Relaxed crystal structures

Pb4Bi2Te7 (R-3m), relaxed in r2SCAN:
{"group": "R-3m", "cell": {"a": 4.537, "c": 77.765}, "sites": [["Pb", "6c", 0, 0, 0.0744], ["Pb", "6c", 0, 0, 0.3086], ["Bi", "6c", 0, 0, 0.4582], ["Te", "3a", 0, 0, 0], ["Te", "6c", 0, 0, 0.1458], ["Te", "6c", 0, 0, 0.2343], ["Te", "6c", 0, 0, 0.3828]]}

Ag2Te (Fm-3m), relaxed in r2SCAN:
{"group": "Fm-3m", "cell": {"a": 6.695}, "sites": [["Te", "4a", 0, 0, 0], ["Ag", "8c", 0.25, 0.25, 0.25]]}

Ge2Te3 (P-31m), relaxed in r2SCAN:
{"group": "P-31m", "cell": {"a": 7.135, "c": 8.3}, "sites": [["Ge", "4h", "1/3", "2/3", 0.1478], ["Te", "6k", 0.327, 0, 0.2662]]}
